Relaxed structures from a DFT study of an adlayer of vtms on Cu(111)

They can include metastable forms and reference structures, such as a clean host or a free molecule. Learned potentials proposed many of the starting structures, and made any amorphous part.

A slab (C15Cu64H36Si3), relaxed in rev-vdW-DF2 with the first 32 atoms held:
118
Lattice="10.2041 0 0 -5.102 8.837 0 0 0 25" pbc="T T F"
Cu 1.276 0.736 6
Cu 3.826 0.736 6
Cu 6.378 0.736 6
Cu 8.929 0.736 6
Cu 0 2.946 6
Cu 2.551 2.946 6
Cu 5.102 2.946 6
Cu 7.653 2.946 6
Cu -1.276 5.155 6
Cu 1.275 5.155 6
Cu 3.826 5.155 6
Cu 6.378 5.155 6
Cu -2.551 7.364 6
Cu 0 7.364 6
Cu 2.551 7.364 6
Cu 5.102 7.364 6
Cu 0 0 8.083
Cu 2.551 0 8.083
Cu 5.102 0 8.083
Cu 7.653 0 8.083
Cu -1.276 2.209 8.083
Cu 1.275 2.209 8.083
Cu 3.826 2.209 8.083
Cu 6.378 2.209 8.083
Cu -2.551 4.418 8.083
Cu 0 4.418 8.083
Cu 2.551 4.418 8.083
Cu 5.102 4.418 8.083
Cu -3.827 6.628 8.083
Cu -1.276 6.628 8.083
Cu 1.276 6.628 8.083
Cu 3.826 6.628 8.083
Cu -0.037 1.488 10.12
Cu 2.516 1.493 10.121
Cu 5.064 1.493 10.124
Cu 1.244 3.727 10.14
Cu 3.8 3.713 10.121
Cu 5.074 5.91 10.134
Cu 1.238 8.114 10.113
Cu 3.788 8.129 10.127
Cu 7.61 1.521 10.166
Cu -1.341 3.699 10.16
Cu 6.373 3.692 10.182
Cu -2.588 5.938 10.176
Cu -0.012 5.888 10.191
Cu 2.492 5.897 10.175
Cu -3.841 8.103 10.181
Cu -1.332 8.098 10.168
Cu 6.293 0.733 12.144
Cu -0.043 2.989 12.104
Cu 2.515 2.968 12.124
Cu 1.231 0.787 12.173
Cu 3.771 0.769 12.164
Cu 8.874 0.773 12.171
Cu 5.051 2.969 12.161
Cu -1.327 5.182 12.175
Cu 3.789 5.206 12.179
Cu 6.316 5.165 12.197
Cu -0.027 7.392 12.169
Cu 2.495 7.408 12.17
Cu 5.017 7.399 12.169
Cu 7.564 2.937 12.51
Cu 1.237 5.197 12.535
Cu -2.651 7.422 12.454
H 2.696 3.402 14.085
H 9.297 1.464 14.206
C 8.22 1.665 14.287
C 2.389 4.446 14.275
H -1.431 5.972 14.296
C -2.411 6.461 14.393
H 7.606 0.781 14.486
H 0.405 3.856 14.633
H 3.221 5.102 14.562
H -3.246 5.788 14.602
H -1.557 8.379 14.642
H 5.253 1.023 14.715
H 1.144 1.886 14.652
C 7.757 2.921 14.704
C 1.096 4.701 14.735
C -2.503 7.822 14.666
H 4.365 7.808 14.653
H 4.264 2.48 14.796
H -1.698 3.719 14.774
H 0.326 7.812 15.022
C 4.942 1.841 15.38
H 5.201 4.989 15.65
H 1.999 7.809 15.593
C 1.266 1.585 15.707
C 4.715 7.854 15.701
C 0.964 7.57 15.883
Si -3.76 8.56 15.853
Si 6.388 2.856 15.99
H 2.18 2.065 16.082
H 4.649 6.848 16.129
H 4.377 1.409 16.222
H 0.413 1.978 16.284
Si 0.847 5.754 16.277
H 4.028 8.503 16.267
C 5.707 4.516 16.505
H -1.652 5.512 16.547
H 0.684 8.209 16.733
H 6.466 5.206 16.895
C -0.755 5.266 17.125
H 3.19 5.631 17.17
H 7.549 1.043 17.289
H -0.754 4.183 17.323
H 4.957 4.358 17.295
C 7.136 2.036 17.521
C 2.199 5.313 17.515
C -3.106 8.198 17.591
H 2.231 4.229 17.705
H -2.07 8.553 17.707
H -3.123 7.127 17.838
H 7.943 2.647 17.953
H -0.826 5.782 18.097
H 6.364 1.907 18.299
H -3.727 8.726 18.334
H 2 5.82 18.473

A slab (C15Cu64H36Si3), relaxed in rev-vdW-DF2 with the first 32 atoms held:
118
Lattice="10.2041 0 0 -5.102 8.837 0 0 0 25" pbc="T T F"
Cu 1.276 0.736 6
Cu 3.826 0.736 6
Cu 6.378 0.736 6
Cu 8.929 0.736 6
Cu 0 2.946 6
Cu 2.551 2.946 6
Cu 5.102 2.946 6
Cu 7.653 2.946 6
Cu -1.276 5.155 6
Cu 1.275 5.155 6
Cu 3.826 5.155 6
Cu 6.378 5.155 6
Cu -2.551 7.364 6
Cu 0 7.364 6
Cu 2.551 7.364 6
Cu 5.102 7.364 6
Cu 0 0 8.083
Cu 2.551 0 8.083
Cu 5.102 0 8.083
Cu 7.653 0 8.083
Cu -1.276 2.209 8.083
Cu 1.275 2.209 8.083
Cu 3.826 2.209 8.083
Cu 6.378 2.209 8.083
Cu -2.551 4.418 8.083
Cu 0 4.418 8.083
Cu 2.551 4.418 8.083
Cu 5.102 4.418 8.083
Cu -3.827 6.628 8.083
Cu -1.276 6.628 8.083
Cu 1.276 6.628 8.083
Cu 3.826 6.628 8.083
Cu -0.034 1.488 10.139
Cu 2.516 1.492 10.14
Cu 5.069 1.492 10.139
Cu 7.618 1.493 10.141
Cu -1.314 3.703 10.137
Cu 1.24 3.7 10.144
Cu 3.79 3.704 10.147
Cu 6.343 3.7 10.138
Cu -0.038 5.908 10.139
Cu 2.516 5.912 10.145
Cu 5.067 5.911 10.141
Cu 1.241 8.121 10.136
Cu 3.794 8.122 10.138
Cu -2.589 5.939 10.187
Cu -3.836 8.106 10.195
Cu -1.33 8.111 10.176
Cu 1.233 0.773 12.196
Cu 3.793 0.79 12.179
Cu 6.331 0.759 12.202
Cu 8.879 0.762 12.191
Cu -0.049 2.971 12.196
Cu 2.506 2.975 12.206
Cu 5.057 2.971 12.203
Cu 7.607 2.967 12.197
Cu -1.322 5.164 12.185
Cu 1.237 5.173 12.201
Cu 3.776 5.179 12.21
Cu 6.313 5.162 12.186
Cu -0.015 7.387 12.164
Cu 2.505 7.387 12.206
Cu 5.039 7.382 12.188
Cu -2.608 7.393 12.484
H -0.68 6.872 14.37
H 9.291 0.078 14.535
C -1.772 6.807 14.469
H 3.092 0.061 14.63
H 6.994 2.711 14.678
H -2.156 5.808 14.704
C -2.549 7.938 14.677
H 2.363 2.522 14.784
H 4.989 5.882 14.771
H 0.559 4.129 14.995
H 0.186 1.332 15.17
C 9.93 0.356 15.392
H 2.533 7.095 15.508
C 2.366 3.272 15.588
H 5.591 2.064 15.695
C 6.606 2.477 15.679
C 1.381 4.17 15.731
H 0.843 7.581 15.724
C 5.39 6.158 15.761
Si -4.088 7.887 15.777
H 6.121 5.388 16.055
C 1.722 7.174 16.248
H 9.265 0.494 16.26
H 3.238 3.25 16.251
H 4.556 6.114 16.477
H 8.341 3.082 16.664
C 7.327 2.673 16.791
Si 1.349 5.505 17.046
H 2.022 7.919 17.002
H -1.152 5.673 17.093
H 2.131 0.444 17.534
C -3.414 8.273 17.498
H 5.131 0.486 17.835
C -0.355 5.554 17.843
H -2.647 7.551 17.812
H 4.299 2.045 18.047
H 3.626 4.943 17.978
H -4.236 8.243 18.234
H -0.552 4.625 18.399
C 2.614 5.095 18.38
C 5.086 1.393 18.458
Si 6.745 2.279 18.527
H -0.435 6.394 18.552
H 8.142 0.217 18.834
H 2.326 4.175 18.913
H 5.845 4.554 19.036
H 2.671 5.907 19.122
C 8.043 1.185 19.349
H 9.033 1.669 19.334
H 4.767 1.091 19.468
C 6.57 3.876 19.511
H 7.528 4.412 19.586
H 7.787 0.982 20.401
H 6.218 3.671 20.535

A slab (C15Cu64H36Si3), relaxed in rev-vdW-DF2 with the first 32 atoms held:
118
Lattice="10.2041 0 0 -5.102 8.837 0 0 0 25" pbc="T T F"
Cu 1.276 0.736 6
Cu 3.826 0.736 6
Cu 6.378 0.736 6
Cu 8.929 0.736 6
Cu 0 2.946 6
Cu 2.551 2.946 6
Cu 5.102 2.946 6
Cu 7.653 2.946 6
Cu -1.276 5.155 6
Cu 1.275 5.155 6
Cu 3.826 5.155 6
Cu 6.378 5.155 6
Cu -2.551 7.364 6
Cu 0 7.364 6
Cu 2.551 7.364 6
Cu 5.102 7.364 6
Cu 0 0 8.083
Cu 2.551 0 8.083
Cu 5.102 0 8.083
Cu 7.653 0 8.083
Cu -1.276 2.209 8.083
Cu 1.275 2.209 8.083
Cu 3.826 2.209 8.083
Cu 6.378 2.209 8.083
Cu -2.551 4.418 8.083
Cu 0 4.418 8.083
Cu 2.551 4.418 8.083
Cu 5.102 4.418 8.083
Cu -3.827 6.628 8.083
Cu -1.276 6.628 8.083
Cu 1.276 6.628 8.083
Cu 3.826 6.628 8.083
Cu -0.032 1.488 10.127
Cu 2.515 1.497 10.139
Cu 5.059 1.486 10.136
Cu 7.611 1.493 10.133
Cu -1.318 3.712 10.13
Cu 3.793 3.708 10.133
Cu 6.343 3.709 10.129
Cu 5.066 5.917 10.137
Cu 1.234 8.123 10.128
Cu 3.788 8.124 10.124
Cu 1.239 3.725 10.168
Cu -2.586 5.939 10.173
Cu -0.013 5.897 10.2
Cu 2.489 5.903 10.18
Cu -3.839 8.105 10.18
Cu -1.334 8.101 10.177
Cu 1.222 0.775 12.184
Cu 3.776 0.762 12.192
Cu 6.321 0.771 12.198
Cu 8.87 0.769 12.185
Cu -0.083 2.954 12.151
Cu 2.518 2.968 12.156
Cu 5.071 2.961 12.179
Cu 7.594 2.967 12.18
Cu -1.322 5.173 12.186
Cu 3.789 5.201 12.18
Cu 6.307 5.17 12.177
Cu -0.02 7.403 12.179
Cu 2.499 7.429 12.182
Cu 5.011 7.408 12.171
Cu 1.235 5.193 12.509
Cu -2.643 7.397 12.456
H 2.623 3.309 14.122
C 2.388 4.385 14.228
H -1.645 5.551 14.293
C -2.55 6.178 14.317
H 0.816 1.639 14.504
H 3.271 4.99 14.473
H 6.731 5.618 14.515
C -2.468 7.543 14.619
H 0.36 3.989 14.677
C 1.125 4.78 14.689
H 4.392 7.648 14.67
H -1.45 7.951 14.666
H 7.063 2.183 14.859
H 0.401 8.166 15.031
H 8.87 1.913 15.092
H 2.143 7.922 15.056
C 1.256 1.387 15.485
H 2.255 1.84 15.536
H 5.015 3.39 15.478
C 7.908 2.145 15.557
C 4.856 7.51 15.664
C 1.227 7.787 15.651
H 4.731 1.672 15.819
H 4.97 6.428 15.835
Si -3.699 8.384 15.766
Si 1.008 5.992 16.139
H 0.64 1.845 16.277
C 4.79 2.67 16.283
H 4.159 7.902 16.421
H 1.316 8.43 16.54
H -1.495 5.873 16.553
H 3.8 2.921 16.691
C 7.752 2.353 16.871
H 3.374 5.484 16.906
C -0.571 5.654 17.098
H -0.598 4.592 17.389
C 2.372 5.5 17.352
H 8.644 2.286 17.513
C -3.003 8.236 17.518
Si 6.088 2.729 17.64
H 6.279 5.209 17.639
H -1.993 8.672 17.578
H 2.163 4.496 17.755
H -2.948 7.203 17.883
H -0.571 6.253 18.023
H 2.393 6.204 18.201
H -3.652 8.805 18.205
C 6.115 4.444 18.414
H 5.642 0.438 18.568
H 5.162 4.671 18.916
C 5.699 1.458 18.977
H 6.924 4.543 19.154
H 4.733 1.68 19.458
H 6.47 1.46 19.763

A slab (C20Cu64H48Si4), relaxed in rev-vdW-DF2 with the first 32 atoms held:
136
Lattice="10.2041 0 0 -5.102 8.837 0 0 0 25" pbc="T T F"
Cu 1.276 0.736 6
Cu 3.826 0.736 6
Cu 6.378 0.736 6
Cu 8.929 0.736 6
Cu 0 2.946 6
Cu 2.551 2.946 6
Cu 5.102 2.946 6
Cu 7.653 2.946 6
Cu -1.276 5.155 6
Cu 1.275 5.155 6
Cu 3.826 5.155 6
Cu 6.378 5.155 6
Cu -2.551 7.364 6
Cu 0 7.364 6
Cu 2.551 7.364 6
Cu 5.102 7.364 6
Cu 0 0 8.083
Cu 2.551 0 8.083
Cu 5.102 0 8.083
Cu 7.653 0 8.083
Cu -1.276 2.209 8.083
Cu 1.275 2.209 8.083
Cu 3.826 2.209 8.083
Cu 6.378 2.209 8.083
Cu -2.551 4.418 8.083
Cu 0 4.418 8.083
Cu 2.551 4.418 8.083
Cu 5.102 4.418 8.083
Cu -3.827 6.628 8.083
Cu -1.276 6.628 8.083
Cu 1.276 6.628 8.083
Cu 3.826 6.628 8.083
Cu -0.035 1.492 10.141
Cu 2.512 1.492 10.142
Cu 5.063 1.494 10.141
Cu 7.617 1.49 10.137
Cu -1.313 3.703 10.145
Cu 1.24 3.704 10.146
Cu 3.792 3.705 10.143
Cu 6.335 3.702 10.137
Cu -2.589 5.913 10.142
Cu -0.037 5.913 10.146
Cu 2.513 5.915 10.143
Cu -1.312 8.125 10.134
Cu 1.238 8.125 10.138
Cu 5.061 5.936 10.178
Cu -3.887 8.107 10.183
Cu 3.812 8.104 10.19
Cu 1.232 0.766 12.191
Cu 3.78 0.766 12.197
Cu 6.327 0.767 12.201
Cu 8.875 0.772 12.181
Cu -0.046 2.982 12.193
Cu 2.501 2.971 12.202
Cu 5.053 2.966 12.203
Cu 7.603 2.97 12.197
Cu -1.32 5.18 12.214
Cu 1.219 5.18 12.216
Cu 3.756 5.179 12.183
Cu 6.343 5.163 12.168
Cu -2.567 7.391 12.175
Cu -0.048 7.391 12.208
Cu 2.471 7.393 12.188
Cu 5.051 7.397 12.477
H -0.85 2.138 14.435
H 5.685 5.461 14.367
C 5.007 6.321 14.43
H 3.963 6.06 14.641
H -3.626 7.716 14.649
C 5.482 7.609 14.653
H 2.292 8.431 14.717
H -1.083 7.955 14.784
H 3.412 2.49 14.873
H 0.806 1.99 15.076
H -2.335 4.215 15.216
C -0.257 1.805 15.306
H 5.753 1.995 15.268
C 3.981 3.028 15.643
Si 9.648 0.004 15.736
C 2.725 8.391 15.733
C 5.276 2.775 15.883
C -1.095 8.189 15.857
H -2.917 5.722 15.961
H 3.498 0.282 16.132
H 2.56 7.374 16.126
H -0.53 2.441 16.163
H 3.423 3.792 16.197
C -2.583 4.698 16.176
H 7.237 0.239 16.36
H 0.003 6.503 16.393
H -1.651 4.782 16.753
C -0.502 7.406 16.767
H 0.975 4.163 17.013
Si 6.329 3.71 17.128
H -3.82 8.647 17.412
H 4.598 5.478 17.509
C -4.92 8.596 17.457
H 7.935 1.878 17.758
H 5.007 7.628 17.897
H -0.16 0.56 18.132
C 0.799 4.04 18.088
C 5.188 4.803 18.148
H 4.571 1.402 18.197
C 7.258 2.556 18.298
H 2.469 2.843 18.384
H -0.082 4.551 18.483
Si -0.494 7.764 18.606
H 2.981 0.785 18.683
H 4.481 4.195 18.733
C 4.061 0.701 18.871
H 6.592 1.947 18.924
C 1.606 3.314 18.871
H 5.762 5.42 18.855
H 1.952 8.196 18.855
H 7.883 3.166 18.972
H 1.601 6.472 19.11
H -2.781 7 19.13
H -1.675 5.623 19.311
C 1.235 7.492 19.305
C -1.783 6.702 19.486
H 4.242 1.018 19.91
H 1.247 7.654 20.395
H -1.752 6.867 20.575
H 0.059 0.97 20.652
Si 1.413 3.069 20.724
H 1.789 0.578 20.753
H -0.953 3.874 20.957
C 1.014 1.269 21.113
H 3.883 2.991 21.161
H 0.199 5.21 21.198
C 0.022 4.142 21.391
H 3.245 4.636 21.371
C 3.031 3.57 21.548
H 0.917 1.13 22.201
H -0.056 4.008 22.481
H 2.984 3.412 22.637
